Relaxed surfaces of TlMgF3 (P63/mmc)

Miller indices refer to the conventional cell with roughly a = 5.9 Å, c = 14.2 Å. A slab's termination, or an adsorbate's site, needn't be the most stable one. Unless it was free, the lattice is the bulk crystal's, which may come from another functional.

A (10-10) slab (54 F, 18 Mg and 18 Tl atoms), relaxed in r2SCAN with the first 44 atoms held:
90
Lattice="5.8535 0 0 0 14.2168 0 0 0 30.3574" pbc="T T F"
F 1.278 10.663 12.055
F 4.575 10.663 12.055
F 1.649 3.554 12.269
F 4.205 3.554 12.269
Mg 2.927 2.151 13.007
Mg 2.927 4.957 13.007
F 0 8.244 13.019
Tl 2.927 8.545 13.007
Tl 2.927 12.78 13.007
F 0 13.081 13.019
F 1.453 1.136 13.858
F 4.4 1.136 13.858
F 1.453 5.973 13.858
F 4.4 5.973 13.858
F 2.927 3.554 14.483
Mg 0 0 14.697
Tl 0 3.554 14.697
Mg 0 7.108 14.697
Tl 0 10.663 14.697
F 2.927 10.663 14.911
F 1.453 8.244 15.536
F 4.4 8.244 15.536
F 1.453 13.081 15.536
F 4.4 13.081 15.536
F 0 1.136 16.375
Tl 2.927 1.436 16.387
Tl 2.927 5.672 16.387
F 0 5.973 16.375
Mg 2.927 9.26 16.387
Mg 2.927 12.065 16.387
F 1.649 10.663 17.125
F 4.205 10.663 17.125
F 1.278 3.554 17.338
F 4.575 3.554 17.338
Mg 0 2.151 18.076
Mg 0 4.957 18.076
F 2.927 8.244 18.088
Tl 0 8.545 18.076
Tl 0 12.78 18.076
F 2.927 13.081 18.088
F 1.473 1.136 18.927
F 4.38 1.136 18.927
F 1.473 5.973 18.927
F 4.38 5.973 18.927
F 1.227 3.554 7.395
F 4.626 3.554 7.395
Mg 0 2.194 8.158
Mg 0 4.915 8.158
F 1.48 1.067 8.779
F 4.373 1.067 8.779
F 1.48 6.041 8.779
F 4.373 6.041 8.779
Tl 2.927 3.554 9.358
F 0 3.554 9.637
Tl 2.927 10.663 9.719
Mg 2.927 0.114 9.757
Mg 2.927 6.995 9.757
F 0 10.663 9.843
F 1.547 8.272 10.436
F 4.306 8.272 10.436
F 1.547 13.054 10.436
F 4.306 13.054 10.436
Mg 0 9.247 11.232
Mg 0 12.078 11.232
F 2.927 1.147 11.366
Tl 0 1.443 11.408
Tl 0 5.665 11.408
F 2.927 5.962 11.366
F 0 3.554 19.56
Mg 2.927 0.003 19.732
Mg 2.927 7.105 19.732
Tl 2.927 10.663 19.755
Tl 2.927 3.554 19.897
F 0 10.663 19.963
F 1.48 8.266 20.578
F 4.374 8.266 20.578
F 1.48 13.059 20.578
F 4.374 13.059 20.578
F 2.927 1.032 21.394
F 2.927 6.076 21.394
Tl 0 1.216 21.548
Tl 0 5.892 21.548
Mg 0 9.301 21.463
Mg 0 12.024 21.463
F 1.314 10.663 22.175
F 4.539 10.663 22.175
F 0 8.03 22.893
F 0 13.295 22.893
Tl 2.927 8.355 22.984
Tl 2.927 12.97 22.984

A (11-20) slab (72 F, 24 Mg and 24 Tl atoms), relaxed in r2SCAN:
120
Lattice="10.1385 0 0 0 14.2168 0 0 0 26.1271" pbc="T T F"
F 6.061 1.011 7.408
F 6.061 6.098 7.408
F 4.077 8.119 7.408
F 4.077 13.206 7.408
F 7.832 3.554 7.467
F 2.307 10.663 7.467
Tl 3.742 1.384 8.097
Tl 3.742 5.725 8.097
Tl 6.396 8.492 8.097
Tl 6.396 12.833 8.097
F 8.728 1.108 8.549
F 8.728 6 8.549
F 1.41 8.217 8.549
F 1.41 13.109 8.549
Mg 6.994 2.157 8.601
Tl 0.022 3.554 8.598
Mg 6.994 4.951 8.601
Mg 3.144 9.266 8.601
Tl 10.116 10.663 8.598
Mg 3.144 12.059 8.601
F 5.524 3.554 8.671
F 4.615 10.663 8.671
Mg 0 0 9.119
Mg 0 7.108 9.119
F 7.785 3.554 9.946
F 2.354 10.663 9.946
F 6.015 1.127 10.12
F 0.957 1.212 10.146
F 0.957 5.896 10.146
F 6.015 5.981 10.12
F 4.124 8.236 10.12
F 9.181 8.32 10.146
F 9.181 13.005 10.146
F 4.124 13.089 10.12
F 2.555 3.554 10.36
F 7.583 10.663 10.36
Tl 5.101 3.554 11.394
Tl 5.038 10.663 11.394
Mg 5.069 0 11.551
F 3.463 1.168 11.632
Mg 1.78 2.181 11.602
F 0.288 3.554 11.553
Mg 1.78 4.927 11.602
F 3.463 5.94 11.632
Mg 5.069 7.108 11.551
F 6.676 8.277 11.632
Mg 8.358 9.29 11.602
F 9.85 10.663 11.553
Mg 8.358 12.035 11.602
F 6.676 13.049 11.632
Tl 8.452 1.479 11.723
Tl 8.452 5.629 11.723
Tl 1.686 8.588 11.723
Tl 1.686 12.738 11.723
F 2.491 3.554 12.924
F 7.648 10.663 12.924
F 0.904 1.128 13.071
F 5.973 1.128 13.056
F 0.904 5.981 13.071
F 5.973 5.981 13.056
F 4.165 8.236 13.056
F 9.234 8.236 13.071
F 4.165 13.089 13.056
F 9.234 13.089 13.071
F 7.56 3.554 13.203
F 2.578 10.663 13.203
Tl 3.383 1.479 14.404
Tl 3.383 5.629 14.404
Tl 6.756 8.588 14.404
Tl 6.756 12.738 14.404
F 8.532 1.168 14.495
Mg 6.85 2.181 14.525
Mg 6.85 4.927 14.525
F 8.532 5.94 14.495
F 1.607 8.277 14.495
Mg 3.289 9.29 14.525
Mg 3.289 12.035 14.525
F 1.607 13.049 14.495
Mg 0 0 14.576
F 5.358 3.554 14.574
Mg 0 7.108 14.576
F 4.781 10.663 14.574
Tl 0.031 3.554 14.733
Tl 10.107 10.663 14.733
F 7.624 3.554 15.767
F 2.514 10.663 15.767
F 0.946 1.127 16.007
F 6.027 1.212 15.981
F 6.027 5.896 15.981
F 0.946 5.981 16.007
F 9.193 8.236 16.007
F 4.112 8.32 15.981
F 4.112 13.005 15.981
F 9.193 13.089 16.007
F 2.715 3.554 16.181
F 7.423 10.663 16.181
Mg 5.069 0 17.008
Mg 5.069 7.108 17.008
Mg 1.925 2.157 17.526
F 0.455 3.554 17.456
Tl 5.091 3.554 17.529
Mg 1.925 4.951 17.526
Mg 8.214 9.266 17.526
Tl 5.047 10.663 17.529
F 9.684 10.663 17.456
Mg 8.214 12.059 17.526
F 3.659 1.108 17.578
F 3.659 6 17.578
F 6.48 8.217 17.578
F 6.48 13.109 17.578
Tl 8.811 1.384 18.03
Tl 8.811 5.725 18.03
Tl 1.327 8.492 18.03
Tl 1.327 12.833 18.03
F 0.992 1.011 18.719
F 2.763 3.554 18.66
F 0.992 6.098 18.719
F 9.147 8.119 18.719
F 7.376 10.663 18.66
F 9.147 13.206 18.719

A (10-10) slab (54 F, 18 Mg and 18 Tl atoms), relaxed in r2SCAN:
90
Lattice="5.8535 0 0 0 14.2168 0 0 0 31.3208" pbc="T T F"
Tl 2.927 1.521 7.218
Tl 2.927 5.587 7.218
F 0 1.161 7.312
F 0 5.948 7.312
F 1.364 3.554 8.257
F 4.49 3.554 8.257
Mg 0 2.124 8.901
Mg 0 4.984 8.901
F 1.561 1.15 9.778
F 4.293 1.15 9.778
F 1.561 5.958 9.778
F 4.293 5.958 9.778
F 0 3.554 10.409
Tl 2.927 10.663 10.55
Tl 2.927 3.554 10.559
F 0 10.663 10.687
Mg 2.927 0.148 10.782
Mg 2.927 6.961 10.782
F 1.549 8.251 11.349
F 4.304 8.251 11.349
F 1.549 13.074 11.349
F 4.304 13.074 11.349
Mg 0 9.242 12.084
Mg 0 12.083 12.084
Tl 0 1.511 12.331
Tl 0 5.598 12.331
F 2.927 1.161 12.42
F 2.927 5.947 12.42
F 1.302 10.663 12.86
F 4.551 10.663 12.86
F 1.637 3.554 13.356
F 4.216 3.554 13.356
F 0 8.225 13.865
Tl 2.927 8.556 13.904
Tl 2.927 12.769 13.904
F 0 13.101 13.865
Mg 2.927 2.171 14.091
Mg 2.927 4.937 14.091
F 1.439 1.156 14.889
F 4.414 1.156 14.889
F 1.439 5.952 14.889
F 4.414 5.952 14.889
Tl 0 10.663 15.48
F 2.927 3.554 15.569
Mg 0 0 15.66
Mg 0 7.108 15.66
Tl 0 3.554 15.841
F 2.927 10.663 15.752
F 1.439 8.265 16.432
F 4.414 8.265 16.432
F 1.439 13.061 16.432
F 4.414 13.061 16.432
Mg 2.927 9.28 17.23
Mg 2.927 12.045 17.23
Tl 2.927 1.448 17.417
Tl 2.927 5.66 17.417
F 0 1.116 17.455
F 0 5.992 17.455
F 1.637 10.663 17.965
F 4.216 10.663 17.965
F 1.302 3.554 18.461
F 4.551 3.554 18.461
F 2.927 8.27 18.901
F 2.927 13.055 18.901
Tl 0 8.619 18.99
Tl 0 12.706 18.99
Mg 0 2.134 19.237
Mg 0 4.974 19.237
F 1.549 1.142 19.972
F 4.304 1.142 19.972
F 1.549 5.966 19.972
F 4.304 5.966 19.972
Mg 2.927 7.256 20.538
Mg 2.927 14.069 20.538
F 0 3.554 20.634
Tl 2.927 3.554 20.771
Tl 2.927 10.663 20.761
F 0 10.663 20.911
F 1.561 8.259 21.543
F 4.293 8.259 21.543
F 1.561 13.067 21.543
F 4.293 13.067 21.543
Mg 0 9.232 22.419
Mg 0 12.093 22.419
F 1.364 10.663 23.064
F 4.49 10.663 23.064
F 0 8.269 24.009
F 0 13.056 24.009
Tl 2.927 8.629 24.103
Tl 2.927 12.696 24.103

A (11-26) slab (108 F, 36 Mg and 36 Tl atoms), relaxed in r2SCAN:
180
Lattice="10.1385 0 0 0 22.5939 0 0 0 25.4495" pbc="T T F"
Tl 6.212 4.786 7.072
F 8.071 19.433 7.053
Tl 4.885 0.188 7.247
F 6.976 7.425 7.234
F 8.646 3.865 7.269
F 0.069 0.068 7.405
F 6.603 15.021 7.376
Tl 1.992 8.215 7.507
Tl 3.006 19.056 7.514
F 3.12 10.58 7.668
F 2.622 21.775 7.919
F 9.711 6.307 7.996
F 4.019 6.518 8.031
F 4.208 13.843 8.027
F 5.604 17.529 8.001
F 5.772 2.452 8.138
F 1.012 17.656 8.111
F 0.883 2.617 8.165
Mg 8.487 7.683 8.231
Tl 7.141 12.793 8.171
Mg 6.692 19.043 8.172
Mg 1.569 0.79 8.333
Mg 0.043 4.392 8.282
F 9.278 13.901 8.301
Mg 5.045 15.613 8.313
Tl 8.369 1.586 8.465
Mg 3.324 12.239 8.492
Tl 8.73 16.297 8.534
Tl 9.994 20.308 8.503
F 9.401 9.315 8.574
F 5.652 20.584 8.638
Tl 5.2 8.683 8.818
F 3.35 1.461 9.016
F 1.699 5.125 9.009
F 3.387 16.392 9.011
F 1.672 12.748 9.222
Mg 3.396 5.795 9.704
Mg 1.691 17.06 9.808
F 5.834 0.33 9.908
Mg 5.03 2.233 9.934
F 4.244 4.056 9.949
F 7.7 8.102 9.922
F 7.493 19.43 9.865
F 9.316 4.026 9.975
F 2.544 7.795 9.99
F 4.26 11.686 10.046
Mg 0.009 13.47 9.999
F 0.803 15.326 10.029
F 5.88 15.292 10.015
F 2.523 18.984 10.026
F 0.904 0.334 10.085
F 9.283 11.664 10.092
Mg 8.482 9.933 10.249
Mg 6.707 21.234 10.268
Tl 3.284 21.687 10.735
F 4.808 6.828 10.75
Tl 1.695 10.438 10.814
F 8.461 21.837 10.781
F 6.706 2.845 10.862
F 6.754 10.519 10.866
F 8.471 14.205 10.878
F 0.267 18.002 10.902
Tl 1.744 3.042 10.987
Tl 0.04 6.58 11.013
Tl 5.04 17.902 11.069
Tl 3.314 14.402 11.174
Mg 8.377 3.542 11.601
F 2.615 5.784 11.609
F 4.18 1.744 11.746
Mg 6.803 14.846 11.656
F 2.502 17.027 11.682
F 9.295 1.773 11.8
F 4.193 9.42 11.807
Mg 5.11 11.231 11.757
F 0.864 20.677 11.815
Mg 10.1 22.502 11.754
F 7.7 5.429 11.915
Mg 3.366 7.635 11.868
F 9.377 9.349 11.85
F 0.847 13.036 11.851
F 5.906 13.077 11.864
F 7.505 16.736 11.937
Mg 1.711 18.899 11.933
F 5.883 20.664 11.891
Tl 8.532 19.219 12.424
Tl 6.727 7.947 12.495
F 1.662 0.628 12.712
Tl 5.118 4.446 12.656
F 9.92 4.43 12.703
F 3.373 11.911 12.697
F 5.287 15.736 12.747
F 3.407 19.538 12.738
F 1.696 8.255 12.753
Tl 10.09 15.72 12.793
Tl 6.676 0.947 13.025
Tl 8.481 12.219 12.954
Mg 3.359 1.267 13.517
F 7.703 3.43 13.512
F 7.508 14.737 13.535
F 4.222 7.13 13.599
F 9.302 7.089 13.586
F 0.877 10.746 13.642
F 5.831 10.817 13.599
Mg 1.703 12.531 13.582
F 5.913 18.393 13.65
F 4.205 22.082 13.635
F 9.325 22.096 13.558
Mg 10.097 8.935 13.692
F 0.889 18.422 13.703
Mg 5.108 20.258 13.696
F 2.567 3.139 13.767
Mg 8.405 5.32 13.793
F 2.454 14.382 13.84
Mg 6.831 16.624 13.848
Tl 1.755 5.764 14.276
Tl 0.029 2.264 14.381
Tl 5.029 13.586 14.437
F 4.802 2.164 14.548
Tl 3.325 17.124 14.462
F 6.737 5.961 14.572
F 8.454 9.647 14.584
Tl 3.374 9.728 14.636
F 8.502 17.321 14.588
F 0.261 13.338 14.699
F 6.747 20.923 14.668
Tl 1.785 21.073 14.714
Mg 6.725 10.233 15.2
Mg 8.501 21.526 15.181
F 2.547 1.182 15.424
F 4.266 4.84 15.421
F 9.328 4.874 15.434
F 0.809 8.48 15.403
F 5.925 8.502 15.358
F 4.166 19.832 15.364
Mg 5.06 6.696 15.45
F 7.508 12.064 15.527
F 2.525 12.371 15.46
F 0.826 16.11 15.501
F 5.891 16.14 15.474
Mg 0.039 17.933 15.515
F 9.373 19.836 15.541
F 7.715 0.736 15.584
Mg 3.379 3.105 15.642
Mg 1.674 14.371 15.746
F 3.397 7.418 16.227
F 1.682 3.774 16.439
F 3.37 15.041 16.44
F 1.719 18.705 16.434
Tl 10.007 11.483 16.631
F 9.556 22.176 16.811
Tl 6.478 3.869 16.916
F 5.807 10.851 16.875
Tl 5.214 22.452 16.946
Mg 1.745 7.927 16.958
Tl 6.839 18.58 16.985
Mg 0.025 4.553 17.137
F 5.93 6.265 17.149
Mg 3.5 19.376 17.116
Mg 6.721 12.483 17.219
Mg 5.026 15.774 17.167
Mg 8.516 1.123 17.278
F 4.057 2.51 17.339
Tl 8.067 7.373 17.278
F 4.186 17.549 17.284
F 9.435 17.713 17.312
F 9.604 2.637 17.449
F 0.862 6.323 17.422
F 1.05 13.648 17.419
F 5.496 13.859 17.453
F 2.448 20.985 17.53
F 1.949 9.586 17.781
Tl 2.063 1.11 17.935
Tl 3.077 11.951 17.943
F 5.001 20.098 18.044
F 8.604 5.145 18.073
F 8.231 12.741 18.216
F 6.562 16.301 18.18
Tl 0.184 19.978 18.203
F 7.136 0.733 18.396
Tl 8.995 15.38 18.377

A (10-12) slab (54 F, 18 Mg and 18 Tl atoms), relaxed in r2SCAN with the first 40 atoms held:
90
Lattice="5.8535 0 0 0 17.4616 0 0 0 28.224" pbc="T T F"
Mg 2.927 16.592 11.487
Tl 0 8.443 11.902
F 2.927 14.593 11.874
Tl 2.927 5.738 12.048
F 0 11.525 12.01
Tl 0 14.469 12.048
F 2.927 8.681 12.086
F 0 5.614 12.222
Tl 2.927 11.763 12.195
Mg 0 3.615 12.61
F 1.453 16.925 12.77
F 4.4 16.925 12.77
F 0 1.8 13.405
Tl 2.927 2.052 13.57
F 1.278 4.328 14.025
F 4.575 4.328 14.025
Mg 0 11.364 13.985
F 1.473 7.22 14.136
F 4.38 7.22 14.136
Mg 2.927 8.632 14.112
F 1.473 10.043 14.088
F 4.38 10.043 14.088
Mg 0 17.362 14.112
Mg 0 5.899 14.239
F 1.278 12.935 14.199
F 4.575 12.935 14.199
Tl 2.927 15.212 14.654
F 0 15.463 14.819
F 1.453 0.338 15.455
F 4.4 0.338 15.455
Mg 0 13.649 15.614
Tl 2.927 5.5 16.029
F 0 11.65 16.002
F 2.927 8.582 16.138
Tl 0 2.795 16.176
F 0 5.738 16.214
Tl 2.927 11.525 16.176
F 2.927 2.67 16.35
Tl 0 8.82 16.322
Mg 2.927 0.671 16.737
F 1.415 5.982 7.507
F 4.439 5.982 7.507
Tl 0 8.179 7.861
F 2.927 8.395 8.114
Tl 0 4.271 8.186
Mg 2.927 6.447 8.598
F 2.927 4.396 9.258
F 1.433 12.98 9.883
F 4.421 12.98 9.883
F 1.651 7.234 9.998
F 4.203 7.234 9.998
Mg 2.927 8.868 10.025
F 1.422 10.186 9.984
F 4.431 10.186 9.984
Mg 2.927 14.234 9.967
Mg 0 11.544 10.086
F 1.663 15.84 10.077
F 4.191 15.84 10.077
Tl 0 0.343 10.216
Mg 2.927 2.861 10.34
F 2.927 0.935 10.536
F 1.383 3.127 11.344
F 4.47 3.127 11.344
F 1.389 14.101 16.883
F 4.464 14.101 16.883
F 2.927 16.301 17.659
Mg 2.927 14.388 17.894
Tl 0 16.854 17.904
F 1.628 1.363 18.128
F 4.225 1.363 18.128
Mg 2.927 8.482 18.127
F 1.422 4.264 18.202
F 4.432 4.264 18.202
Mg 0 5.761 18.214
F 1.489 7.111 18.235
F 4.365 7.111 18.235
F 1.654 10.065 18.25
F 4.2 10.065 18.25
Mg 2.927 2.952 18.367
F 2.927 12.864 19.002
Mg 2.927 10.826 19.657
F 2.927 8.811 20.093
Tl 0 12.955 20.073
F 0 5.553 20.161
Tl 0 3.081 20.315
F 2.927 3.181 20.253
Tl 2.927 5.875 20.381
Tl 0 9.038 20.371
F 1.422 11.24 20.766
F 4.431 11.24 20.766

A (10-11) slab (108 F, 36 Mg and 36 Tl atoms), relaxed in r2SCAN:
180
Lattice="11.7069 0 0 2.9267 15.0935 0 0 0 28.7244" pbc="T T F"
Tl 3.225 12.576 7.614
Tl 8.471 12.575 7.605
F 5.856 12.605 7.806
F 11.711 12.651 7.772
Tl 3.386 4.917 8.128
Tl 8.306 4.929 8.128
Tl 5.845 9.531 8.137
F 1.596 7.538 8.218
F 10.106 7.539 8.209
F 11.722 4.881 8.289
Mg 11.704 6.684 8.264
Tl 11.708 10.308 8.274
F 5.845 4.917 8.541
F 4.338 7.454 8.479
F 7.362 7.459 8.475
F 1.28 2.329 8.597
F 10.44 2.332 8.591
F 4.582 2.364 8.609
F 7.116 2.367 8.603
F 2.933 10.087 8.586
F 8.772 10.095 8.579
Mg 5.851 0.889 8.936
Mg 11.711 0.885 8.928
F 4.338 14.642 9.099
F 7.367 14.657 9.089
F 10.18 14.674 9.144
F 13.241 14.658 9.154
Mg 2.926 8.223 9.488
Mg 8.777 8.233 9.477
Mg 11.706 13.411 9.545
Mg 11.711 3.48 9.629
Mg 5.855 13.365 9.597
Mg 5.851 3.44 9.75
F 10.268 12.019 10.029
F 13.144 12.012 10.033
F 4.336 12.081 10.041
F 7.377 12.091 10.038
Mg 2.916 10.803 10.477
Mg 8.792 10.809 10.474
Tl 2.89 1.667 10.645
Tl 8.819 1.672 10.61
Tl 5.854 6.834 10.631
F 10.087 9.24 10.622
F 13.328 9.235 10.632
F 7.496 9.275 10.647
F 5.847 1.686 10.742
F 11.714 1.696 10.729
F 2.845 6.637 10.742
F 8.863 6.649 10.728
F 4.21 9.267 10.654
F 1.458 4.208 10.779
F 4.332 4.192 10.785
F 7.376 4.207 10.76
F 10.256 4.226 10.756
Tl 11.702 7.029 11.182
F 5.855 13.911 11.541
F 11.706 13.894 11.546
Tl 2.914 14.13 11.713
Tl 8.793 14.138 11.718
Mg 2.899 4.991 11.944
Mg 8.809 5.004 11.926
Tl 5.855 10.882 12.253
Tl 11.706 10.973 12.286
F 2.915 11.167 12.42
F 8.793 11.171 12.417
Tl 5.825 3.079 13.134
Tl 11.731 3.063 13.072
F 8.805 3.392 13.148
F 1.425 5.804 13.112
F 4.352 5.777 13.134
F 7.357 5.795 13.113
F 10.286 5.821 13.091
F 2.905 3.374 13.2
Tl 3.019 8.334 13.163
Tl 8.687 8.332 13.161
F 10.068 0.744 13.303
F 1.637 0.757 13.311
F 4.21 0.768 13.314
F 7.498 0.754 13.304
F 11.708 8.227 13.32
F 5.854 8.292 13.357
Mg 5.854 14.295 13.484
Mg 11.706 14.295 13.491
F 4.378 13.042 13.949
F 7.332 13.046 13.949
F 10.24 13.046 13.955
F 13.171 13.041 13.955
Mg 5.863 6.45 14.246
Mg 8.787 1.863 14.357
Mg 11.7 6.42 14.367
Mg 2.927 11.689 14.363
Mg 8.78 11.688 14.361
Mg 2.917 1.834 14.478
F 4.375 10.331 14.776
F 7.329 10.335 14.775
F 10.243 10.335 14.769
F 13.174 10.331 14.769
Mg 5.853 9.082 15.24
Mg 11.708 9.081 15.233
F 8.779 0.057 15.404
F 4.57 7.515 15.41
F 7.143 7.526 15.413
F 10.42 7.539 15.421
F 12.989 7.529 15.42
F 5.853 15.085 15.367
F 5.875 4.909 15.524
F 1.423 2.489 15.612
F 4.428 2.506 15.591
F 7.356 2.479 15.613
F 10.201 2.463 15.633
F 11.682 4.891 15.576
Tl 2.955 5.205 15.59
Tl 3.02 15.045 15.563
Tl 8.688 15.043 15.562
Tl 8.756 5.221 15.653
F 2.914 12.206 16.307
F 8.792 12.21 16.305
Tl 11.707 12.403 16.438
Tl 5.852 12.495 16.472
Mg 5.881 3.292 16.781
Mg 11.678 3.279 16.798
Tl 2.914 9.239 17.006
Tl 8.792 9.247 17.012
F 5.852 9.466 17.183
F 11.708 9.482 17.178
Tl 8.785 1.254 17.543
F 4.448 4.092 17.939
F 7.322 4.076 17.946
F 5.935 1.646 17.982
F 11.624 1.634 17.997
F 1.404 4.077 17.965
F 10.231 4.057 17.968
F 2.933 6.597 17.982
F 8.773 6.587 17.996
Tl 2.926 1.45 18.093
Tl 5.89 6.617 18.079
Tl 11.668 6.611 18.114
F 4.211 14.102 18.077
F 7.497 14.11 18.071
F 10.086 14.142 18.092
F 13.327 14.137 18.102
Mg 8.791 12.574 18.247
Mg 2.915 12.568 18.25
F 4.33 11.286 18.686
F 7.371 11.296 18.683
F 10.269 11.365 18.691
F 13.145 11.358 18.695
Mg 2.929 4.843 18.975
Mg 8.776 4.803 19.095
Mg 5.852 10.012 19.127
Mg 5.854 0.06 19.237
Mg 11.71 0.051 19.248
Mg 11.708 9.966 19.179
F 4.34 8.72 19.635
F 7.369 8.735 19.626
F 10.172 8.719 19.571
F 13.234 8.703 19.58
Mg 2.929 7.394 19.788
Mg 8.776 7.399 19.796
F 1.664 5.917 20.121
F 4.198 5.919 20.116
F 7.501 5.955 20.127
F 10.047 5.952 20.133
F 2.935 13.282 20.145
F 8.774 13.29 20.139
F 1.418 0.825 20.25
F 4.442 0.83 20.245
F 2.936 3.366 20.184
F 8.766 3.402 20.435
F 7.184 0.745 20.506
F 10.382 0.745 20.516
Mg 8.783 1.599 20.461
Tl 11.706 13.069 20.45
Tl 5.394 3.366 20.597
Tl 12.181 3.354 20.596
Tl 5.862 13.846 20.588
F 5.851 10.772 20.919
F 11.703 10.726 20.953
Tl 3.236 10.802 21.119
Tl 8.482 10.801 21.111
